Relaxed structures from a DFT study of Ni at the coincidence interface of Cu(111) with Ru(0001)

They can include metastable forms and reference structures, such as a clean host or a free molecule. Learned potentials proposed many of the starting structures, and made any amorphous part.

A slab (Cu91NiRu48, net moment 0.7 μB), relaxed in r2SCAN with the first 25 atoms held:
140
Lattice="8.8487 2.1895 0 -6.3205 6.5684 0 0 0 34.05" pbc="T T F"
Ru 1.866 1.82 12.896
Ru -0.639 2.51 12.896
Ru 6.286 2.876 12.884
Ru 3.737 3.631 12.874
Ru 1.248 4.398 12.884
Ru -1.245 5.075 12.879
Ru 5.706 5.415 12.874
Ru -3.764 5.81 12.884
Ru 3.176 6.228 12.874
Ru -6.305 6.564 12.896
Ru 0.625 6.947 12.879
Ru -1.93 7.631 12.879
Cu 0.414 1.442 15.114
Cu 5.542 1.466 15.132
Cu 0.399 5.747 15.132
Cu -2.17 5.871 15.132
Cu 3.009 1.429 15.15
Cu 1.751 3.516 15.176
Cu -0.872 3.696 15.15
Cu 6.798 3.752 15.176
Cu -4.779 5.815 15.176
Cu 1.633 7.959 15.15
Cu 4.342 3.646 15.269
Cu -3.458 3.742 15.269
Cu 2.887 5.697 15.269
Ni 0.4 1.438 4.619
Ru 3.361 2.175 6.501
Ru 0.835 2.93 6.462
Ru 7.753 3.254 6.465
Ru -1.7 3.63 6.5
Ru 5.26 3.991 6.516
Ru 2.72 4.723 6.515
Ru 0.203 5.45 6.509
Ru -2.338 6.185 6.51
Ru 4.626 6.557 6.514
Ru -4.833 6.898 6.462
Ru 2.098 7.278 6.5
Ru -0.43 8.016 6.51
Ru 1.881 1.807 8.611
Ru -0.641 2.532 8.611
Ru 6.296 2.9 8.632
Ru 3.777 3.634 8.599
Ru 1.259 4.372 8.63
Ru -1.272 5.088 8.594
Ru 5.677 5.45 8.598
Ru -3.796 5.81 8.631
Ru 3.154 6.188 8.598
Ru 0.622 6.919 8.592
Ru -1.911 7.644 8.594
Ru 2.52 8.743 8.611
Ru 3.362 2.171 10.771
Ru 0.833 2.908 10.774
Ru 7.783 3.262 10.774
Ru -1.692 3.63 10.771
Ru 5.253 3.991 10.792
Ru 2.73 4.734 10.791
Ru 0.198 5.463 10.757
Ru -2.317 6.186 10.756
Ru 4.635 6.548 10.791
Ru -4.848 6.914 10.773
Ru 2.099 7.282 10.77
Ru -0.432 8.002 10.757
Cu 1.682 0.73 17.213
Cu 0.393 2.89 17.213
Cu 8.016 2.883 17.212
Cu -0.877 5.096 17.23
Cu 0.42 7.249 17.229
Cu -2.093 7.296 17.229
Cu -2.122 2.917 17.258
Cu 2.962 2.894 17.257
Cu 5.521 2.888 17.27
Cu 1.644 5.048 17.27
Cu -3.395 5.136 17.271
Cu 4.206 5.087 17.315
Cu 2.929 7.26 17.258
Cu -0.855 2.155 19.299
Cu 1.67 2.171 19.299
Cu 4.213 2.169 19.315
Cu 6.75 2.151 19.31
Cu 0.392 4.345 19.309
Cu 5.475 4.348 19.333
Cu -2.124 4.358 19.316
Cu 2.933 4.35 19.332
Cu -5.899 6.545 19.299
Cu -0.852 6.543 19.304
Cu 1.676 6.533 19.315
Cu -3.377 6.565 19.31
Cu 4.205 6.551 19.333
Cu 0.409 1.428 21.369
Cu 2.936 1.435 21.375
Cu 5.468 1.428 21.375
Cu -3.383 3.618 21.387
Cu -0.86 3.613 21.375
Cu 1.667 3.617 21.378
Cu 4.201 3.618 21.386
Cu 6.733 3.612 21.379
Cu -4.644 5.813 21.379
Cu -2.12 5.81 21.375
Cu 0.407 5.805 21.375
Cu 2.937 5.807 21.387
Cu 1.68 7.994 21.375
Cu 1.67 0.699 23.44
Cu -2.122 2.885 23.444
Cu 0.404 2.885 23.44
Cu 2.933 2.888 23.444
Cu 5.463 2.886 23.443
Cu 7.992 2.885 23.44
Cu -3.386 5.077 23.443
Cu -0.859 5.075 23.439
Cu 1.668 5.076 23.443
Cu 4.198 5.076 23.448
Cu -2.122 7.267 23.439
Cu 0.407 7.265 23.439
Cu 2.936 7.266 23.444
Cu -0.861 2.148 25.499
Cu 1.667 2.149 25.499
Cu 4.195 2.149 25.499
Cu 6.725 2.149 25.498
Cu -2.125 4.338 25.499
Cu 0.402 4.338 25.498
Cu 2.931 4.339 25.501
Cu 5.46 4.338 25.502
Cu -5.916 6.529 25.499
Cu -3.389 6.529 25.498
Cu -0.861 6.528 25.496
Cu 1.668 6.528 25.499
Cu 4.196 6.529 25.502
Cu 0.403 1.416 27.541
Cu 2.932 1.417 27.54
Cu 5.46 1.416 27.539
Cu -3.388 3.606 27.543
Cu -0.861 3.606 27.541
Cu 1.667 3.606 27.541
Cu 4.196 3.606 27.542
Cu 6.724 3.605 27.542
Cu -4.653 5.796 27.541
Cu -2.124 5.796 27.54
Cu 0.403 5.795 27.54
Cu 2.931 5.796 27.542
Cu 1.668 7.985 27.541
